Relaxed surfaces of Ba10Bi4O3 (I4/mmm)

Miller indices refer to the conventional cell with roughly a = 5.5 Å, c = 40.6 Å. A slab's termination, or an adsorbate's site, needn't be the most stable one. Unless it was free, the lattice is the bulk crystal's, which may come from another functional.

A (001) slab (10 Ba, 4 Bi and 3 O atoms), relaxed in RPBE with the first 8 atoms held:
17
Lattice="5.4588 0 0 0 5.4588 0 0 0 34.278" pbc="T T F"
Ba 0 0 13.648
Bi 2.729 2.729 13.615
O 0 0 16.276
Ba 2.729 0 16.542
Ba 0 2.729 16.542
Bi 2.729 2.729 19.122
Ba 0 0 19.942
Ba 2.729 2.729 22.713
Ba 0 0 7.771
Bi 2.729 2.729 8.2
O 0 0 10.462
Ba 2.729 0 10.693
Ba 0 2.729 10.693
Bi 0 0 23.37
O 2.729 2.729 25.405
Ba 2.729 0 25.868
Ba 0 2.729 25.868

A (001) slab with N added as an adsorbate (10 Ba, 4 Bi, 1 N and 3 O atoms), relaxed in RPBE with the first 13 atoms held:
18
Lattice="5.4588 0 0 0 5.4588 0 0 0 34.278" pbc="T T F"
Ba 0 0 6.521
Bi 2.729 2.729 6.95
O 0 0 9.212
Ba 2.729 0 9.443
Ba 0 2.729 9.443
Ba 0 0 12.398
Bi 2.729 2.729 12.365
O 0 0 15.026
Ba 2.729 0 15.292
Ba 0 2.729 15.292
Bi 2.729 2.729 17.872
Ba 0 0 18.692
Ba 2.729 2.729 21.463
Bi 0.001 5.458 22.054
O 2.73 2.729 23.977
N 5.458 0.001 24.316
Ba 2.729 0 24.542
Ba 0 2.73 24.542

A (001) slab with Ba6O3 beyond the crystal's formula (36 Ba, 12 Bi and 12 O atoms), relaxed in r2SCAN+rVV10:
60
Lattice="7.5959 0 0 0 7.5959 0 0 0 52.7153" pbc="T T F"
Ba 7.525 0.051 8.362
Ba 2.783 2.783 9.322
O 0.815 1.391 10.158
Ba 6.678 3.537 10.492
Ba 3.682 6.491 10.5
O 4.195 4.111 10.881
Ba 0.205 0.233 12.402
Ba 3.722 3.684 13.287
Bi 3.785 0.034 13.794
Bi 0.018 3.791 13.837
Ba 1.868 5.729 16.238
Ba 5.719 5.732 16.19
Ba 1.871 1.878 16.319
Ba 5.723 1.872 16.256
O 3.803 3.809 16.404
O 7.59 7.594 16.619
Ba 3.816 3.827 19.04
Bi 3.795 0.003 19.074
Bi 7.593 3.801 19.074
Ba 7.574 7.572 19.138
Ba 1.903 1.905 21.841
O 3.797 3.801 21.844
O 7.594 0.002 21.939
Ba 5.69 1.904 21.855
Ba 1.902 5.695 21.861
Ba 5.691 5.695 21.873
Bi 3.794 0.004 24.295
Bi 0 3.796 24.293
Ba 0.002 0.009 24.865
Ba 3.794 3.792 24.897
Ba 0.004 3.804 27.819
Ba 3.796 7.587 27.851
Bi 3.798 3.8 28.423
Bi 0.004 7.592 28.42
Ba 5.703 1.901 30.842
O 3.8 7.594 30.776
Ba 1.896 1.901 30.854
O 0.001 3.795 30.872
Ba 1.895 5.691 30.874
Ba 5.703 5.692 30.86
Ba 3.82 0.024 33.577
Bi 3.801 3.795 33.641
Bi 0.003 7.593 33.641
Ba 7.578 3.769 33.675
O 3.804 0.002 36.097
O 7.591 3.787 36.311
Ba 1.927 5.718 36.397
Ba 1.93 1.867 36.477
Ba 5.675 1.864 36.526
Ba 5.671 5.724 36.459
Bi 3.779 3.805 38.878
Bi 0.013 7.562 38.921
Ba 0.076 3.912 39.428
Ba 3.593 7.363 40.314
O 7.199 3.485 41.834
Ba 0.116 1.105 42.215
Ba 4.716 4.059 42.224
O 2.983 6.205 42.557
Ba 1.014 4.813 43.393
Ba 3.869 7.545 44.353

A (001) slab with Ba8Bi2O3 beyond the crystal's formula (18 Ba, 6 Bi and 6 O atoms), relaxed in r2SCAN+rVV10:
30
Lattice="5.3711 0 0 0 5.3711 0 0 0 46.6739" pbc="T T F"
Ba 2.686 0 7.657
Ba 0 2.686 7.657
O 0 0 8.061
Ba 0 0 10.586
Bi 2.686 2.686 10.589
Ba 2.686 0 13.347
Ba 0 2.686 13.347
O 0 0 13.402
Ba 0 0 16.094
Bi 2.686 2.686 16.058
O 0 0 18.832
Ba 2.686 0 18.838
Ba 0 2.686 18.838
Bi 2.686 2.686 21.276
Ba 0 0 21.856
Ba 2.686 2.686 24.818
Bi 0 0 25.398
Ba 2.686 0 27.836
Ba 0 2.686 27.836
O 2.686 2.686 27.842
Bi 0 0 30.616
Ba 2.686 2.686 30.58
Ba 2.686 0 33.327
Ba 0 2.686 33.327
O 2.686 2.686 33.272
Bi 0 0 36.085
Ba 2.686 2.686 36.088
O 2.686 2.686 38.613
Ba 2.686 0 39.017
Ba 0 2.686 39.017

A (001) slab with Ba14O6 beyond the crystal's formula (34 Ba, 8 Bi and 12 O atoms), relaxed in r2SCAN+rVV10:
54
Lattice="5.3711 0 0 0 10.7423 0 0 0 46.6739" pbc="T T F"
Ba 0 5.565 6.56
O 0 4.045 8.362
O 0 7.459 8.448
Ba 2.686 3.098 8.629
Ba 2.686 7.597 8.56
Ba 0 9.923 9.19
Ba 0 5.53 10.336
Ba 2.686 10.704 12.849
Ba 0 2.573 13.103
Ba 2.686 5.359 13.237
O 0 5.344 13.416
Ba 0 8.129 13.36
O 0 0.008 13.585
Bi 2.686 2.676 16.03
Ba 0 5.307 16.015
Ba 0 0.061 16.051
Bi 2.686 8.061 16.051
Ba 0 2.688 18.85
O 0 5.366 18.825
Ba 2.686 5.374 18.822
Ba 0 8.05 18.784
Ba 2.686 10.736 18.847
O 0 0 18.949
Bi 2.686 2.697 21.275
Bi 2.686 8.043 21.27
Ba 0 10.722 21.833
Ba 0 5.389 21.866
Ba 2.686 2.668 24.808
Ba 2.686 8.077 24.84
Bi 0 0.014 25.404
Bi 0 5.359 25.399
O 2.686 8.056 27.725
O 2.686 2.691 27.849
Ba 2.686 5.369 27.824
Ba 0 8.063 27.827
Ba 2.686 0.006 27.89
Ba 0 2.683 27.852
Bi 0 5.38 30.644
Ba 2.686 7.995 30.623
Bi 0 10.738 30.622
Ba 2.686 2.749 30.659
O 2.686 8.049 33.089
O 2.686 2.713 33.258
Ba 2.686 10.67 33.314
Ba 0 2.698 33.437
Ba 2.686 5.483 33.571
Ba 0 8.095 33.825
Ba 2.686 2.527 36.338
Ba 2.686 8.876 37.484
Ba 0 4.959 38.045
Ba 0 0.46 38.114
O 2.686 0.598 38.226
O 2.686 4.012 38.312
Ba 2.686 2.491 40.114

A (001) slab with Ba6Bi2O2 beyond the crystal's formula (16 Ba, 6 Bi and 5 O atoms), relaxed in r2SCAN+rVV10:
27
Lattice="5.3711 0 0 0 5.3711 0 0 0 44.7468" pbc="T T F"
Ba 2.686 0 7.708
Ba 0 2.686 7.708
O 0 0 8.149
Bi 2.686 2.686 10.21
Ba 0 0 10.75
Ba 2.686 2.686 13.715
Bi 0 0 14.42
Ba 2.686 0 16.857
Ba 0 2.686 16.857
O 2.686 2.686 16.959
Ba 2.686 2.686 19.635
Bi 0 0 19.659
Ba 2.686 0 22.373
Ba 0 2.686 22.373
O 2.686 2.686 22.373
Bi 0 0 25.088
Ba 2.686 2.686 25.111
O 2.686 2.686 27.788
Ba 2.686 0 27.89
Ba 0 2.686 27.89
Bi 0 0 30.327
Ba 2.686 2.686 31.032
Ba 0 0 33.997
Bi 2.686 2.686 34.537
O 0 0 36.598
Ba 2.686 0 37.039
Ba 0 2.686 37.039

A (001) slab with Ba2O beyond the crystal's formula (12 Ba, 4 Bi and 4 O atoms), relaxed in r2SCAN+rVV10:
20
Lattice="5.3711 0 0 0 5.3711 0 0 0 35.7374" pbc="T T F"
Ba 2.686 0 7.611
Ba 0 2.686 7.611
O 0 0 8.05
Ba 0 0 10.557
Bi 2.686 2.686 10.556
O 0 0 13.433
Ba 2.686 0 13.36
Ba 0 2.686 13.36
Bi 2.686 2.686 15.804
Ba 0 0 16.378
Ba 2.686 2.686 19.359
Bi 0 0 19.933
O 2.686 2.686 22.305
Ba 2.686 0 22.377
Ba 0 2.686 22.377
Bi 0 0 25.182
Ba 2.686 2.686 25.181
O 2.686 2.686 27.688
Ba 2.686 0 28.127
Ba 0 2.686 28.127

A (001) slab with Ba10Bi2O4 beyond the crystal's formula (30 Ba, 10 Bi and 10 O atoms), relaxed in r2SCAN+rVV10:
50
Lattice="5.3711 0 0 0 10.7423 0 0 0 46.6739" pbc="T T F"
Ba 2.686 8.09 7.16
O 0 8.085 7.863
Ba 0 6.048 9.216
Ba 0 10.102 9.245
Bi 2.686 8.06 10.765
Ba 0 2.687 13.003
Ba 2.686 0.045 13.138
Ba 2.686 5.328 13.135
Ba 0 8.057 13.266
O 0 0.048 13.533
O 0 5.325 13.536
Ba 0 0.063 16.038
Bi 2.686 2.686 16.04
Ba 0 5.309 16.039
Bi 2.686 8.057 16.024
Ba 2.686 0.001 18.83
Ba 2.686 5.371 18.831
Ba 0 8.058 18.787
O 0 0.002 18.9
Ba 0 2.685 18.859
O 0 5.37 18.903
Bi 2.686 2.685 21.279
Bi 2.686 8.058 21.263
Ba 0 5.385 21.844
Ba 0 10.729 21.849
Ba 2.686 2.672 24.83
Ba 2.686 8.07 24.825
Bi 0 5.372 25.395
Bi 0 10.741 25.411
Ba 0 2.686 27.843
O 2.686 2.687 27.771
Ba 2.686 5.371 27.815
Ba 0 8.056 27.844
O 2.686 8.055 27.774
Ba 2.686 -0.001 27.887
Bi 0 0 30.65
Ba 2.686 2.748 30.635
Bi 0 5.371 30.634
Ba 2.686 7.994 30.636
O 2.686 2.732 33.138
O 2.686 8.009 33.141
Ba 2.686 0 33.408
Ba 0 2.728 33.539
Ba 0 8.011 33.536
Ba 2.686 5.369 33.671
Bi 0 10.739 35.909
Ba 2.686 8.697 37.429
Ba 2.686 2.009 37.458
O 2.686 10.714 38.81
Ba 0 10.709 39.514

A (001) slab with Ba4O3 beyond the crystal's formula (34 Ba, 12 Bi and 12 O atoms), relaxed in r2SCAN+rVV10:
58
Lattice="5.3711 0 0 0 10.7423 0 0 0 46.6739" pbc="T T F"
Ba 0 0.92 5.693
Ba 0 7.818 7.33
O 0 10.33 7.518
Ba 2.686 4.631 7.606
O 0 5.358 7.994
Ba 0 0.192 9.794
Ba 0 5.266 10.376
Bi 2.686 7.986 10.584
Bi 2.686 2.718 10.795
Ba 0 8.088 13.111
Ba 2.686 10.71 13.141
Ba 0 2.647 13.314
Ba 2.686 5.395 13.301
O 0 5.388 13.463
O 0 10.724 13.48
Bi 2.686 8.065 16.036
Bi 2.686 2.673 16.052
Ba 0 5.414 16.062
Ba 0 10.692 16.055
Ba 2.686 0.001 18.834
Ba 0 2.683 18.813
O 0 5.372 18.834
Ba 2.686 5.367 18.833
Ba 0 8.056 18.861
O 0 10.738 18.85
Bi 2.686 2.686 21.266
Bi 2.686 8.054 21.273
Ba 0 0.009 21.864
Ba 0 5.36 21.867
Ba 2.686 2.697 24.807
Ba 2.686 8.047 24.81
Bi 0 0.003 25.401
Bi 0 5.371 25.408
Ba 2.686 0.001 27.813
Ba 0 2.689 27.841
O 2.686 2.684 27.84
Ba 0 8.055 27.839
O 2.686 8.061 27.824
Ba 2.686 5.374 27.861
Ba 2.686 2.643 30.612
Bi 0 5.383 30.622
Ba 2.686 8.107 30.618
Bi 0 10.734 30.638
O 2.686 2.669 33.211
O 2.686 8.075 33.194
Ba 0 2.662 33.373
Ba 2.686 5.41 33.359
Ba 0 8.089 33.533
Ba 2.686 10.711 33.563
Bi 0 5.338 35.879
Bi 0 0.071 36.09
Ba 2.686 2.791 36.298
Ba 2.686 7.864 36.88
O 2.686 2.699 38.68
Ba 0 3.425 39.068
O 2.686 8.469 39.156
Ba 2.686 0.239 39.344
Ba 2.686 7.137 40.981

A (001) slab with Ba12Bi2O4 beyond the crystal's formula (32 Ba, 10 Bi and 10 O atoms), relaxed in r2SCAN+rVV10:
52
Lattice="7.5959 0 0 0 7.5959 0 0 0 44.7468" pbc="T T F"
Ba 1.876 1.922 7.8
Ba 5.72 1.922 7.8
Ba 1.876 5.674 7.8
Ba 5.72 5.674 7.8
O 0 0 8.303
O 3.798 3.798 8.303
Bi 0 3.798 10.338
Ba 0 0 10.877
Ba 3.798 3.798 10.877
Ba 3.798 0 13.905
Ba 0 3.798 13.859
Bi 0 0 14.48
Bi 3.798 3.798 14.48
O 3.798 0 16.829
Ba 1.896 1.902 16.906
Ba 5.7 1.902 16.906
O 0 3.798 16.912
Ba 1.896 5.694 16.906
Ba 5.7 5.694 16.906
Bi 0 0 19.675
Ba 3.798 0 19.651
Ba 0 3.798 19.658
Bi 3.798 3.798 19.675
O 3.798 0 22.373
Ba 1.9 1.898 22.373
Ba 5.696 1.898 22.373
O 0 3.798 22.373
Ba 1.9 5.698 22.373
Ba 5.696 5.698 22.373
Bi 0 0 25.072
Ba 3.798 0 25.096
Ba 0 3.798 25.089
Bi 3.798 3.798 25.072
Ba 1.896 1.902 27.84
Ba 5.7 1.902 27.84
O 0 3.798 27.835
Ba 1.896 5.694 27.84
Ba 5.7 5.694 27.84
O 3.798 0 27.918
Bi 0 0 30.267
Bi 3.798 3.798 30.267
Ba 3.798 0 30.841
Ba 0 3.798 30.888
Ba 0 0 33.87
Ba 3.798 3.798 33.87
Bi 0 3.798 34.409
O 0 0 36.444
O 3.798 3.798 36.444
Ba 1.876 1.922 36.947
Ba 5.72 1.922 36.947
Ba 1.876 5.674 36.947
Ba 5.72 5.674 36.947
